Relaxed point defects in Sr5Ga6O14 (P21/c)

Each is one defect in a periodic cell, named by the atoms that it adds and removes. Nearby atoms may have rearranged, and its site needn't be the most stable one. Unless it was free, the lattice is the bulk crystal's, which may come from another functional.

Os in place of one Sr atom (Ga24O56OsSr19, charge -3, atomic moments summing to 1 μB), loosely relaxed in r2SCAN:
100
Lattice="8.1558 -8.1909 -0.0025 -8.1558 -8.1909 0.0025 -7.7157 0 -10.8826" pbc="T T T"
Sr -12.542 -10.363 -10.853
Sr -7.48 -16.054 -10.815
Sr -7.608 -8.36 -10.808
Sr -2.959 -6.022 -10.689
Sr -8.746 -11.823 -10.578
Sr -9.038 -3.175 -10.647
Os -3.524 -9.367 -10.47
O -8.76 -5.856 -9.921
O -8.547 -14.12 -9.82
O -11.08 -11.884 -9.574
O -3.15 -11.214 -9.6
O -11.279 -8.28 -9.451
O -5.21 -6.147 -9.46
O -4.895 -14.078 -9.366
O -0.431 -9.565 -9.202
O -14.023 -8.829 -9.188
O -6.474 -3.434 -9.163
O -6.556 -11.583 -9.054
O -8.811 -9.852 -9.146
Ga -4.692 -7.999 -8.729
O -6.579 -8.444 -8.632
Ga -12.796 -7.599 -8.574
Ga -1.964 -8.724 -8.355
O -2.594 -6.93 -8.391
Ga -7.014 -1.823 -8.287
Ga -10.107 -8.954 -8.202
Ga -5.698 -4.864 -8.227
Ga -5.773 -12.974 -8.093
Ga -7.216 -10.092 -8.144
Ga -8.78 -5.983 -8.112
Ga -0.731 -6.137 -8.027
Ga -2.913 -11.604 -7.791
Ga -2.853 -3.674 -7.768
O -1.686 -12.892 -7.251
O -7.147 -5.564 -7.273
O -9.323 -7.558 -7.221
O -7.091 -13.758 -7.136
O -0.576 -7.788 -7.138
O -4.462 -12.256 -6.973
O -10.766 -10.162 -6.954
O -2.406 -10.042 -6.971
O -1.563 -4.752 -7.027
O -4.465 -4.291 -6.98
O -4.502 -15.802 -6.779
O -4.616 -8.034 -6.828
O 1.192 -10.13 -6.463
O -7.326 -10.148 -6.325
Sr -6.748 -7.599 -6.073
Sr 1.502 -7.47 -5.758
Sr -3.185 -6.376 -5.816
Sr -3.139 -14.273 -5.48
Sr -7.937 -4.154 -5.49
Sr -4.715 -10.214 -5.426
Sr -4.624 -2.085 -5.402
Sr 0.051 -4.185 -5.331
Sr -1.089 -9.043 -5.175
Sr -9.319 -8.935 -5.017
O -8.893 -6.319 -4.467
O -0.618 -6.562 -4.402
O -3.283 -4.087 -4.258
O -3.208 -8.744 -4.163
O -5.292 -6.391 -4.183
O -3.43 -12.149 -4.017
O 4.838 -8.644 -4.04
O 2.949 -6.28 -3.819
O -6.151 -3.554 -3.77
O -6.271 -11.639 -3.74
O -0.693 -10.912 -3.679
O -6.839 -8.827 -3.69
O 1.68 -8.949 -3.617
O -0.883 -2.64 -3.566
Ga -4.828 -4.781 -3.412
Ga -4.958 -12.758 -3.078
Ga 0.956 -10.5 -2.853
Ga -2.158 -11.657 -2.77
Ga -7.364 -10.421 -2.8
Ga -5.915 -7.485 -2.786
Ga -2.312 -3.667 -2.719
Ga -0.65 -14.499 -2.633
Ga 2.462 -7.596 -2.594
Ga -0.661 -6.485 -2.599
Ga -3.072 -8.777 -2.374
Ga 5.261 -8.773 -2.279
O -1.388 -16.027 -1.842
O -1.579 -13.109 -1.802
O -7.099 -6.405 -1.845
O -4.073 -4.799 -1.753
O -1.139 -4.844 -1.815
O -1.725 -7.702 -1.664
O 0.978 -6.882 -1.715
O -4.664 -8.149 -1.571
O -2.754 -10.411 -1.541
O -2.861 -2.29 -1.536
O 3.772 -8.042 -1.268
O 3.322 -4.526 -1.282
O 0.777 -10.525 -1.06
O 0.853 -2.298 -0.99
Sr 1.182 -4.897 -0.35
Sr 2.579 -11.909 -0.169
Sr -3.212 -6.405 -0.174

Os in place of one Sr atom (Ga24O56OsSr19, charge +4, atomic moments summing to 1.9 μB), loosely relaxed in HSE06:
100
Lattice="8.1558 -8.1909 -0.0025 -8.1558 -8.1909 0.0025 -7.7157 0 -10.8826" pbc="T T T"
Sr -7.774 -8.152 -10.879
Sr -2.862 -6.152 -10.813
Sr -12.581 -10.057 -10.687
Sr -9.043 -11.513 -10.567
Sr -9.335 -3.449 -10.456
O -8.596 -14.204 -9.777
O -8.748 -5.801 -9.807
O -11.156 -11.824 -9.589
O -3.27 -8.303 -9.522
O -5.119 -5.952 -9.39
O -5.024 -14.175 -9.287
O -6.032 -8.825 -9.285
O -6.096 -0.486 -9.251
O -3.335 -11.817 -9.223
O -11.424 -8.205 -9.202
O -6.483 -11.642 -9.1
O -8.706 -9.643 -9.132
O -0.634 -9.718 -9.029
O -6.434 -3.251 -8.882
Ga -4.803 -7.64 -8.625
Ga -5 -12.537 -8.495
Ga -13.026 -7.598 -8.473
Ga -7.042 -10.024 -8.311
Ga -10.052 -8.847 -8.165
Ga -2.097 -8.849 -8.241
Ga -7.101 -1.644 -8.245
Ga -5.625 -4.718 -8.08
Ga -0.622 -6.084 -7.988
Ga -8.672 -5.903 -8
Ga -2.739 -3.609 -7.786
Ga -2.776 -11.75 -7.424
O -9.267 -7.491 -7.168
O -1.594 -7.42 -7.222
O -7.033 -5.514 -7.171
O -1.3 -4.592 -7.138
O -10.677 -10.113 -6.976
O -1.484 -12.895 -6.94
O -2.568 -10.039 -6.897
O -4.292 -4.227 -6.911
O -4.447 -12.347 -6.759
O -4.657 -7.685 -6.833
O 1.006 -6.344 -6.788
O -4.907 -15.919 -6.53
O -7.059 -9.975 -6.51
O 1.034 -9.157 -6.459
Sr -6.71 -7.423 -5.772
Sr -7.523 -12.344 -5.588
Sr -2.929 -14.51 -5.452
Sr -4.68 -9.993 -5.476
Os 1.67 -7.505 -5.515
Sr -3.266 -6.16 -5.544
Sr -4.427 -2.121 -5.334
Sr -9.121 -9.138 -5.158
Sr -1.185 -8.896 -5.226
Sr -7.873 -4.348 -5.15
O -0.093 -6.712 -4.501
O -8.79 -6.471 -4.359
O 2.731 -6.281 -4.295
O -3.263 -8.503 -4.167
O -3.047 -0.49 -4.181
O -3.064 -12.42 -3.999
O 1.688 -8.6 -3.986
O -5.406 -6.115 -3.879
O -3.266 -4.05 -3.9
O -5.906 -11.54 -3.834
O 2.119 -11.444 -3.758
O -0.476 -2.806 -3.76
O -0.615 -10.704 -3.734
O -6.61 -8.848 -3.704
Ga -4.728 -12.791 -3.372
Ga -4.856 -4.527 -3.026
Ga -7.061 -10.451 -2.861
Ga 0.989 -10.312 -2.866
Ga -1.956 -11.586 -2.784
Ga -1.905 -3.478 -2.8
Ga -5.871 -7.48 -2.689
Ga -0.59 -6.463 -2.675
Ga -0.754 -14.565 -2.558
Ga 2.545 -7.121 -2.525
Ga 5.166 -8.765 -2.38
Ga -3.085 -8.717 -2.395
O -1.126 -4.862 -1.854
O -1.067 -12.878 -1.787
O -1.749 -7.601 -1.781
O 3.31 -5.453 -1.782
O 3.484 -8.418 -1.699
O -7.306 -6.868 -1.699
O 0.945 -6.807 -1.723
O -2.806 -10.419 -1.626
O 6.239 -7.464 -1.631
O -2.452 -2.183 -1.556
O -4.598 -8.074 -1.481
O -4.786 -4.551 -1.221
O 0.842 -10.277 -1.093
O 1.087 -2.383 -1.056
Sr 1.277 -4.811 -0.352
Sr 1.206 -13.221 -0.251
Sr 3.161 -10.195 -0.056
Sr -3.393 -6.297 -0.125
Sr -0.184 -0.213 -0.118

Os in place of one Sr atom (Ga24O56OsSr19, charge +3, atomic moments summing to 2.8 μB), relaxed in HSE06:
100
Lattice="8.1558 -8.1909 -0.0025 -8.1558 -8.1909 0.0025 -7.7157 0 -10.8826" pbc="T T T"
Sr -2.893 -6.225 -10.854
Sr -12.597 -10.042 -10.647
Sr -9.081 -11.601 -10.504
Sr -9.309 -3.44 -10.459
O -8.618 -14.19 -9.784
O -8.758 -5.807 -9.81
O -11.2 -11.814 -9.556
O -3.287 -8.315 -9.494
O -5.128 -5.951 -9.374
O -5.019 -14.17 -9.34
O -6.055 -8.818 -9.286
O -3.346 -11.815 -9.24
O -11.448 -8.186 -9.188
O -6.094 -0.479 -9.227
O -6.498 -11.636 -9.113
O -8.731 -9.663 -9.134
O -0.634 -9.696 -9.035
O -6.457 -3.24 -8.856
Ga -4.822 -7.641 -8.613
Ga -5.028 -12.556 -8.507
Ga -13.062 -7.557 -8.413
Ga -7.061 -10.024 -8.315
Ga -10.081 -8.848 -8.17
Ga -2.088 -8.835 -8.227
Ga -7.11 -1.622 -8.215
Ga -5.638 -4.709 -8.07
Ga -0.55 -6.083 -7.975
Ga -8.685 -5.917 -8.005
Ga -2.753 -3.614 -7.755
Ga -2.795 -11.749 -7.445
O -9.264 -7.508 -7.17
O -1.578 -7.406 -7.216
O -7.05 -5.516 -7.169
O -1.291 -4.586 -7.144
O -1.517 -12.912 -6.958
O -10.689 -10.111 -6.964
O -2.559 -10.045 -6.895
O 1.107 -6.292 -6.941
O -4.311 -4.229 -6.891
O -4.468 -12.328 -6.777
O -4.668 -7.691 -6.822
O -4.886 -15.955 -6.534
O -7.064 -9.98 -6.513
O 0.995 -9.156 -6.433
Sr -6.724 -7.412 -5.753
Sr -7.485 -12.382 -5.604
Sr -3.257 -6.153 -5.555
Sr -2.969 -14.533 -5.455
Sr -4.686 -9.997 -5.479
Os 1.611 -7.465 -5.514
Sr -4.498 -2.013 -5.344
Sr -9.134 -9.171 -5.175
Sr -1.197 -8.894 -5.21
Sr -7.912 -4.317 -5.171
O -0.107 -6.714 -4.501
O -8.786 -6.455 -4.367
O 2.687 -6.249 -4.309
O -3.279 -8.532 -4.154
O -3.034 -0.477 -4.157
O -3.063 -12.426 -3.978
O 1.791 -8.645 -3.869
O -5.361 -6.147 -3.893
O -3.243 -4.055 -3.924
O -5.895 -11.531 -3.829
O 2.11 -11.493 -3.805
O -0.465 -2.818 -3.763
O -0.605 -10.69 -3.725
O -6.621 -8.847 -3.695
Ga -4.738 -12.809 -3.363
Ga -4.842 -4.53 -3.07
Ga -7.06 -10.456 -2.855
Ga 1.056 -10.242 -2.934
Ga -1.939 -11.579 -2.773
Ga -1.902 -3.485 -2.809
Ga -5.852 -7.485 -2.69
Ga -0.586 -6.463 -2.673
Ga -0.734 -14.56 -2.565
Ga 2.516 -7.211 -2.57
Ga 5.191 -8.763 -2.36
Ga -3.087 -8.733 -2.381
O -1.105 -4.857 -1.856
O -1.067 -12.883 -1.78
O -1.762 -7.594 -1.791
O 3.284 -5.478 -1.788
O -7.274 -6.83 -1.709
O 0.94 -6.832 -1.717
O -2.783 -10.42 -1.599
O 3.567 -8.331 -1.595
O 6.298 -7.483 -1.627
O -2.456 -2.199 -1.559
O -4.602 -8.093 -1.47
O -4.754 -4.553 -1.262
O 0.913 -10.299 -1.141
O 1.087 -2.388 -1.048
Sr 1.29 -4.839 -0.364
Sr 1.228 -13.126 -0.33
Sr 3.184 -10.182 -0.053
Sr -3.411 -6.298 -0.103
Sr -0.133 -0.147 -0.08
Sr -0.076 -8.228 -0.043

Os in place of one Sr atom (Ga24O56OsSr19, charge +2, atomic moments summing to 1.9 μB), relaxed in HSE06:
100
Lattice="8.1558 -8.1909 -0.0025 -8.1558 -8.1909 0.0025 -7.7157 0 -10.8826" pbc="T T T"
Sr -7.717 -16.312 -10.862
Sr -12.522 -10.029 -10.742
Sr -8.971 -3.345 -10.503
Sr -9.108 -11.704 -10.407
O -8.692 -14.197 -9.756
O -8.624 -5.876 -9.843
O -2.968 -11.841 -9.573
O -11.258 -11.815 -9.536
O -3.27 -8.331 -9.478
O -5.091 -14.209 -9.283
O -5.158 -6.03 -9.336
O -6.002 -8.996 -9.25
O -11.356 -8.152 -9.222
O -5.96 -0.605 -9.237
O -8.718 -9.694 -9.137
O -0.54 -9.562 -9.089
O -6.791 -11.837 -8.929
O -6.591 -3.333 -8.886
Ga -4.828 -7.735 -8.601
Ga -12.967 -7.64 -8.44
Ga -7.09 -10.113 -8.255
Ga -10.042 -8.863 -8.172
Ga -2.05 -8.892 -8.245
Ga -7.067 -1.651 -8.21
Ga -5.704 -4.752 -8.069
Ga -5.776 -13.081 -8.014
Ga -8.704 -5.942 -8.035
Ga -0.604 -6.06 -7.944
Ga -2.929 -11.855 -7.77
Ga -2.847 -3.602 -7.732
O -9.216 -7.544 -7.166
O -1.553 -7.451 -7.202
O -1.654 -12.99 -7.063
O -7.101 -5.526 -7.131
O -1.442 -4.632 -7.081
O -7.024 -14.202 -7.024
O -2.553 -10.182 -7.012
O -10.721 -10.096 -6.967
O -4.527 -12.365 -6.895
O -4.404 -4.21 -6.888
O -4.684 -7.755 -6.808
O -4.885 -15.904 -6.559
O -7.103 -10.014 -6.45
O 1.052 -9.241 -6.446
Sr -6.719 -7.408 -5.719
Sr -3.274 -6.185 -5.588
Sr -3.016 -14.46 -5.466
Sr -4.638 -10.077 -5.53
Os 1.618 -7.427 -5.49
Sr -7.716 -12.345 -5.445
Sr -4.557 -1.945 -5.375
Sr 0.094 -12.423 -5.286
Sr -1.16 -8.929 -5.263
Sr -9.167 -9.084 -5.146
O -0.081 -6.697 -4.521
O -8.806 -6.372 -4.362
O 2.743 -6.213 -4.262
O -3.24 -8.564 -4.174
O -3.07 -0.428 -4.146
O -3.106 -12.32 -3.98
O -3.229 -4.049 -3.989
O 2.073 -11.516 -3.895
O 1.837 -8.622 -3.851
O -5.311 -6.173 -3.941
O -5.954 -11.501 -3.816
O -0.607 -10.655 -3.685
O -0.527 -2.715 -3.706
O -6.69 -8.776 -3.611
Ga -4.773 -12.773 -3.354
Ga -4.848 -4.525 -3.171
Ga 1.093 -10.246 -2.959
Ga -7.091 -10.409 -2.814
Ga -1.953 -3.482 -2.8
Ga -1.964 -11.529 -2.744
Ga -5.835 -7.422 -2.664
Ga -0.547 -6.47 -2.671
Ga -0.7 -14.489 -2.556
Ga 2.563 -7.21 -2.586
Ga -3.065 -8.677 -2.387
Ga 5.24 -8.736 -2.356
O -1.072 -4.846 -1.909
O -1.706 -7.596 -1.79
O 3.314 -5.415 -1.759
O -1.126 -12.848 -1.746
O 0.979 -6.849 -1.718
O -7.213 -6.648 -1.701
O -1.743 -15.699 -1.628
O -2.796 -10.367 -1.574
O -2.501 -2.198 -1.568
O 3.654 -8.235 -1.537
O -4.571 -8.024 -1.472
O -4.711 -4.531 -1.373
O 1.054 -10.365 -1.156
O 1.091 -2.387 -1.013
Sr 1.349 -12.913 -0.358
Sr 1.362 -4.888 -0.35
Sr 3.418 -10.237 -0.069
Sr -0.006 -8.299 -0.045
Sr 4.812 -6.308 -0.004
Sr -3.344 -6.098 -0.012

Os in place of one Sr atom (Ga24O56OsSr19, charge +1, atomic moments summing to 2.9 μB), loosely relaxed in HSE06:
100
Lattice="8.1558 -8.1909 -0.0025 -8.1558 -8.1909 0.0025 -7.7157 0 -10.8826" pbc="T T T"
Sr -7.57 -8.178 -10.854
Sr -2.896 -6.107 -10.875
Sr -9.011 -11.476 -10.553
Sr -9.08 -3.41 -10.567
O -8.634 -14.085 -9.887
O -8.621 -5.886 -9.818
O -13.99 -8.929 -9.56
O -11.084 -11.862 -9.51
O -3.015 -11.697 -9.507
O -4.996 -14.192 -9.396
O -11.205 -8.219 -9.4
O -2.945 -8.155 -9.277
O -5.076 -6.127 -9.327
O -0.412 -9.723 -9.183
O -5.777 -8.997 -9.217
O -8.561 -9.61 -9.11
O -6.36 -3.531 -9.127
O -6.655 -11.758 -8.999
Ga -12.852 -7.72 -8.793
Ga -6.861 -1.895 -8.557
Ga -4.61 -7.757 -8.507
Ga -6.945 -10.071 -8.23
Ga -1.751 -8.963 -8.173
Ga -9.992 -8.886 -8.209
Ga -5.582 -12.972 -8.138
Ga -0.555 -5.849 -8.119
Ga -5.628 -4.876 -8.068
Ga -8.719 -5.977 -8.013
Ga -2.845 -11.766 -7.717
Ga -2.834 -3.616 -7.712
O -0.679 -7.615 -7.264
O -6.961 -13.974 -7.235
O -9.248 -7.558 -7.16
O -1.668 -13.01 -7.078
O -7.092 -5.53 -7.149
O -10.698 -10.108 -6.997
O -1.524 -4.774 -7.032
O -4.902 -15.906 -6.909
O -4.45 -12.3 -6.897
O -2.34 -10.138 -6.901
Os 1.328 -7.727 -6.888
O -4.404 -4.204 -6.883
O 1.257 -9.685 -6.733
O -4.527 -7.684 -6.713
O -6.986 -9.899 -6.442
Sr -6.666 -7.407 -5.703
Sr -3.189 -14.451 -5.413
Sr -0.006 -12.355 -5.357
Sr -4.551 -10.129 -5.403
Sr -3.205 -6.094 -5.349
Sr -4.698 -1.969 -5.328
Sr -9.192 -9.147 -5.178
Sr 0.494 -4.518 -5.185
Sr -0.902 -8.699 -4.9
O -8.839 -6.344 -4.406
O -0.923 -6.292 -4.279
O -3.163 -0.431 -4.194
O -3.149 -8.621 -4.073
O -3.413 -3.907 -3.954
O -3.207 -12.289 -3.949
O -5.265 -6.239 -3.856
O 2.882 -6.138 -3.929
O 1.91 -11.654 -3.826
O -5.998 -11.527 -3.755
O -0.697 -10.721 -3.665
O 1.467 -8.875 -3.699
O -0.62 -2.816 -3.715
O -6.766 -8.808 -3.609
Ga -4.798 -12.75 -3.083
Ga -4.953 -4.551 -3.103
Ga -7.189 -10.455 -2.841
Ga 0.949 -10.421 -2.811
Ga 2.232 -7.455 -2.83
Ga -2.112 -3.388 -2.776
Ga -2.044 -11.566 -2.745
Ga -0.743 -14.471 -2.607
Ga -5.874 -7.499 -2.637
Ga -0.851 -6.316 -2.486
Ga 5.06 -8.607 -2.389
Ga -3.05 -8.687 -2.283
O -1.141 -12.855 -1.761
O 0.863 -6.664 -1.818
O -1.874 -15.614 -1.686
O -7.278 -6.712 -1.731
O -1.489 -4.766 -1.692
O 3.459 -8.098 -1.574
O -2.631 -2.057 -1.575
O -2.706 -10.358 -1.512
O -1.766 -7.603 -1.531
O -4.628 -8.116 -1.45
O -4.78 -4.501 -1.31
O 3.447 -4.54 -1.285
O 0.918 -10.473 -1.001
O 0.844 -2.397 -1.04
Sr 1.262 -13.031 -0.321
Sr 1.332 -4.881 -0.31
Sr -0.112 -0.098 -0.169
Sr -4.779 -10.387 -0.079
Sr 3.363 -10.259 -0.092
Sr -3.315 -6.12 -0.084

Os in place of one Sr atom (Ga24O56OsSr19, atomic moments summing to 1.9 μB), relaxed in HSE06:
100
Lattice="8.1558 -8.1909 -0.0025 -8.1558 -8.1909 0.0025 -7.7157 0 -10.8826" pbc="T T T"
Sr -2.892 -6.109 -10.878
Sr -7.585 -8.173 -10.847
Sr -9.015 -11.485 -10.541
Sr -9.054 -3.424 -10.534
O -8.662 -14.058 -9.892
O -8.633 -5.916 -9.816
O -13.986 -8.969 -9.587
O -11.095 -11.845 -9.507
O -3.016 -11.735 -9.532
O -5.011 -14.208 -9.381
O -11.256 -8.214 -9.379
O -2.979 -8.165 -9.296
O -5.08 -6.102 -9.33
O -0.44 -9.709 -9.192
O -5.801 -8.969 -9.226
O -8.583 -9.604 -9.109
O -6.422 -3.508 -9.13
O -6.634 -11.728 -9.022
Ga -12.926 -7.741 -8.724
Ga -4.627 -7.734 -8.512
Ga -6.89 -1.844 -8.491
Ga -6.954 -10.057 -8.239
Ga -10.028 -8.884 -8.216
Ga -1.768 -8.944 -8.174
Ga -5.632 -12.994 -8.13
Ga -0.56 -5.861 -8.112
Ga -5.656 -4.838 -8.085
Ga -8.732 -5.991 -8.01
Ga -2.873 -11.78 -7.738
Ga -2.846 -3.623 -7.707
O -7.002 -13.946 -7.251
O -0.756 -7.596 -7.259
O -9.271 -7.565 -7.154
O -7.103 -5.535 -7.166
O -1.678 -13.009 -7.094
O -10.695 -10.118 -6.995
O -1.544 -4.776 -7.03
O -4.471 -12.309 -6.911
O -2.38 -10.15 -6.935
Os 1.298 -7.773 -6.919
O -4.426 -4.199 -6.889
O -4.888 -16.013 -6.848
O 1.204 -9.837 -6.655
O -4.546 -7.681 -6.718
O -6.981 -9.87 -6.454
Sr -6.684 -7.375 -5.69
Sr -3.191 -14.469 -5.43
Sr 0.028 -12.25 -5.442
Sr -4.534 -10.107 -5.428
Sr -3.184 -6.116 -5.364
Sr -4.726 -1.915 -5.356
Sr -9.186 -9.2 -5.211
Sr 0.545 -4.605 -5.171
Sr -0.794 -8.677 -4.923
O -8.813 -6.291 -4.423
O -0.921 -6.29 -4.247
O -3.128 -0.427 -4.191
O -3.101 -8.616 -4.097
O -3.19 -12.28 -3.955
O -5.245 -6.245 -3.861
O 2.902 -6.131 -3.903
O -3.392 -3.921 -3.949
O 1.922 -11.66 -3.821
O -5.977 -11.523 -3.768
O -0.675 -10.713 -3.665
O 1.498 -8.878 -3.654
O -0.603 -2.842 -3.725
O -6.763 -8.804 -3.617
Ga -4.772 -12.734 -3.081
Ga -4.936 -4.554 -3.108
Ga -7.178 -10.459 -2.86
Ga -2.02 -11.562 -2.755
Ga 0.968 -10.434 -2.799
Ga 2.254 -7.447 -2.805
Ga -2.096 -3.392 -2.771
Ga -0.723 -14.454 -2.625
Ga -5.866 -7.499 -2.642
Ga -0.851 -6.312 -2.457
Ga 5.087 -8.605 -2.388
Ga -3.029 -8.686 -2.307
O -1.131 -12.849 -1.758
O 0.873 -6.66 -1.801
O -1.846 -15.606 -1.695
O -7.266 -6.711 -1.735
O -1.472 -4.757 -1.672
O 3.493 -8.088 -1.56
O -2.614 -2.057 -1.572
O -2.685 -10.352 -1.522
O -4.615 -8.13 -1.473
O -1.771 -7.599 -1.513
O -4.783 -4.512 -1.311
O 3.461 -4.528 -1.283
O 0.854 -2.396 -1.062
O 0.925 -10.481 -0.989
Sr 1.267 -13.034 -0.311
Sr 1.351 -4.86 -0.309
Sr -0.088 -0.105 -0.157
Sr -4.768 -10.364 -0.07
Sr 3.371 -10.252 -0.073
Sr -3.344 -6.13 -0.047

Os in place of one Sr atom (Ga24O56OsSr19, charge -1, atomic moments summing to 1 μB), relaxed in HSE06:
100
Lattice="8.1558 -8.1909 -0.0025 -8.1558 -8.1909 0.0025 -7.7157 0 -10.8826" pbc="T T T"
Sr -2.889 -6.116 -10.863
Sr -7.612 -8.181 -10.849
Sr -9.001 -11.52 -10.516
Sr -9.044 -3.421 -10.523
O -8.665 -14.084 -9.876
O -8.628 -5.921 -9.818
O -13.982 -8.96 -9.718
O -3.027 -11.769 -9.564
O -11.091 -11.864 -9.505
O -5.013 -14.203 -9.402
O -11.296 -8.23 -9.386
O -3.03 -8.187 -9.316
O -5.091 -6.071 -9.319
O -0.483 -9.701 -9.216
O -5.834 -8.95 -9.231
O -8.606 -9.61 -9.116
O -6.419 -3.429 -9.098
O -6.643 -11.726 -9.022
Ga -13.008 -7.755 -8.712
Ga -4.657 -7.717 -8.515
Ga -6.908 -1.714 -8.472
Ga -6.975 -10.056 -8.243
Ga -10.065 -8.883 -8.227
Ga -1.8 -8.94 -8.177
Ga -5.65 -13.018 -8.136
Ga -0.519 -5.965 -8.086
Ga -5.663 -4.781 -8.082
Ga -8.734 -5.993 -8.012
Ga -2.897 -11.799 -7.767
Ga -2.816 -3.653 -7.703
O -6.967 -13.992 -7.238
O -9.269 -7.574 -7.172
O -0.862 -7.627 -7.206
O -7.104 -5.522 -7.177
O -9.847 -4.824 -7.111
O -2.436 -10.172 -6.971
O -10.677 -10.14 -7
Os 1.325 -7.864 -6.95
O -1.504 -4.802 -7.046
O -4.487 -12.316 -6.924
O -4.399 -4.22 -6.884
O -4.793 -16.019 -6.837
O -4.567 -7.687 -6.721
O 1.116 -9.946 -6.578
O -6.987 -9.864 -6.46
Sr -6.701 -7.35 -5.687
Sr -3.213 -14.484 -5.456
Sr 0.031 -12.167 -5.509
Sr -4.522 -10.094 -5.447
Sr -3.153 -6.147 -5.382
Sr -4.757 -1.867 -5.385
Sr -9.19 -9.212 -5.229
Sr 0.559 -4.621 -5.193
Sr -0.717 -8.648 -4.921
O -8.8 -6.283 -4.436
O -0.898 -6.273 -4.225
O -3.125 -0.429 -4.187
O -3.07 -8.614 -4.12
O -3.377 -3.937 -3.958
O -3.188 -12.273 -3.947
O -5.236 -6.255 -3.879
O 2.897 -6.127 -3.885
O 1.927 -11.661 -3.823
O -5.97 -11.519 -3.782
O -0.665 -10.709 -3.66
O -0.604 -2.847 -3.739
O 1.506 -8.874 -3.598
O -6.767 -8.807 -3.624
Ga -4.769 -12.725 -3.077
Ga -4.927 -4.561 -3.13
Ga -7.18 -10.466 -2.873
Ga -2.007 -11.56 -2.755
Ga 0.974 -10.45 -2.788
Ga 2.257 -7.434 -2.773
Ga -2.094 -3.392 -2.776
Ga -5.864 -7.501 -2.653
Ga -0.718 -14.448 -2.642
Ga 5.092 -8.602 -2.386
Ga -0.84 -6.294 -2.438
Ga -3.01 -8.684 -2.33
O -1.126 -12.851 -1.754
O 0.879 -6.641 -1.765
O -1.845 -15.595 -1.705
O -7.259 -6.705 -1.75
O -1.474 -4.745 -1.662
O -2.619 -2.057 -1.577
O -2.665 -10.342 -1.524
O -4.598 -8.13 -1.505
O 3.508 -8.072 -1.54
O -1.772 -7.588 -1.516
O -4.782 -4.529 -1.331
O 3.467 -4.528 -1.278
O 0.841 -2.424 -1.081
O 0.934 -10.496 -0.976
Sr 1.281 -13.046 -0.313
Sr 1.361 -4.832 -0.279
Sr -0.092 -0.092 -0.152
Sr -4.743 -10.346 -0.065
Sr 3.375 -10.242 -0.062
Sr -3.365 -6.138 -0.029

Os in place of one Sr atom (Ga24O56OsSr19, charge -2), relaxed in HSE06:
100
Lattice="8.1558 -8.1909 -0.0025 -8.1558 -8.1909 0.0025 -7.7157 0 -10.8826" pbc="T T T"
Sr -7.648 -8.201 -10.864
Sr -2.9 -6.13 -10.851
Sr -9 -11.571 -10.495
Sr -9.014 -3.4 -10.514
O -8.67 -14.09 -9.86
O -8.602 -5.932 -9.823
O -13.965 -8.975 -9.735
O -3.014 -11.818 -9.58
O -11.1 -11.843 -9.5
O -5.029 -14.202 -9.427
O -11.298 -8.213 -9.381
O -3.094 -8.225 -9.34
O -5.087 -6.043 -9.308
O -0.536 -9.676 -9.225
O -5.895 -8.913 -9.212
O -8.626 -9.643 -9.122
O -6.489 -3.406 -9.063
O -6.589 -11.71 -9.043
Ga -13.045 -7.758 -8.685
Ga -4.689 -7.7 -8.513
Ga -6.953 -1.651 -8.403
Ga -6.998 -10.069 -8.239
Ga -10.074 -8.884 -8.229
Ga -1.846 -8.934 -8.171
Ga -5.632 -13.028 -8.133
Ga -0.463 -6.028 -8.059
Ga -5.676 -4.742 -8.075
Ga -8.706 -6.002 -8.016
Ga -2.879 -11.821 -7.781
Ga -2.808 -3.647 -7.694
O -6.942 -13.936 -7.194
O -9.216 -7.595 -7.192
O -1.017 -7.606 -7.164
O -7.083 -5.55 -7.168
O -9.821 -4.835 -7.116
O -1.472 -4.782 -7.074
O -2.482 -10.189 -6.99
O -10.677 -10.129 -6.99
Os 1.292 -7.851 -6.977
O -4.456 -12.333 -6.922
O -4.392 -4.219 -6.887
O -4.721 -15.926 -6.829
O -4.578 -7.72 -6.72
O 1 -10.061 -6.484
O -7.024 -9.947 -6.446
Sr -6.697 -7.386 -5.695
Sr -3.252 -14.45 -5.469
Sr 0.071 -12.163 -5.519
Sr -4.854 -1.731 -5.476
Sr -4.503 -10.127 -5.434
Sr -3.103 -6.192 -5.419
Sr 0.448 -4.458 -5.284
Sr -9.249 -9.125 -5.198
Sr -0.657 -8.668 -4.952
O -8.831 -6.363 -4.428
O -0.842 -6.251 -4.248
O -3.17 -0.432 -4.154
O -3.038 -8.626 -4.135
O -3.311 -4.025 -3.961
O -3.216 -12.194 -3.946
O -5.235 -6.27 -3.909
O 1.964 -11.666 -3.82
O -6.014 -11.554 -3.778
O 2.999 -6.154 -3.822
O -0.633 -2.765 -3.725
O -0.635 -10.724 -3.648
O 1.537 -8.87 -3.577
O -6.727 -8.816 -3.633
Ga -4.889 -4.58 -3.163
Ga -4.776 -12.713 -3.063
Ga -7.187 -10.454 -2.866
Ga -1.998 -11.545 -2.751
Ga 1.01 -10.46 -2.792
Ga -2.091 -3.399 -2.766
Ga -5.853 -7.496 -2.662
Ga 2.286 -7.436 -2.741
Ga -0.731 -14.478 -2.635
Ga -0.797 -6.272 -2.464
Ga 5.082 -8.619 -2.359
Ga -2.984 -8.669 -2.345
O -1.156 -12.874 -1.764
O -7.255 -6.702 -1.762
O -1.835 -15.63 -1.68
O 0.904 -6.646 -1.747
O -1.391 -4.721 -1.66
O -2.663 -2.087 -1.569
O -2.622 -10.317 -1.514
O -4.577 -8.126 -1.528
O 3.515 -8.073 -1.485
O -1.759 -7.552 -1.545
O -4.753 -4.573 -1.359
O 3.473 -4.508 -1.263
O 0.851 -2.411 -1.078
O 0.96 -10.51 -0.98
Sr 1.318 -13.028 -0.333
Sr 1.356 -4.814 -0.266
Sr -4.731 -10.32 -0.066
Sr -0.059 -0.021 -0.064
Sr 3.377 -10.226 -0.013
Sr -3.352 -6.135 -0.006
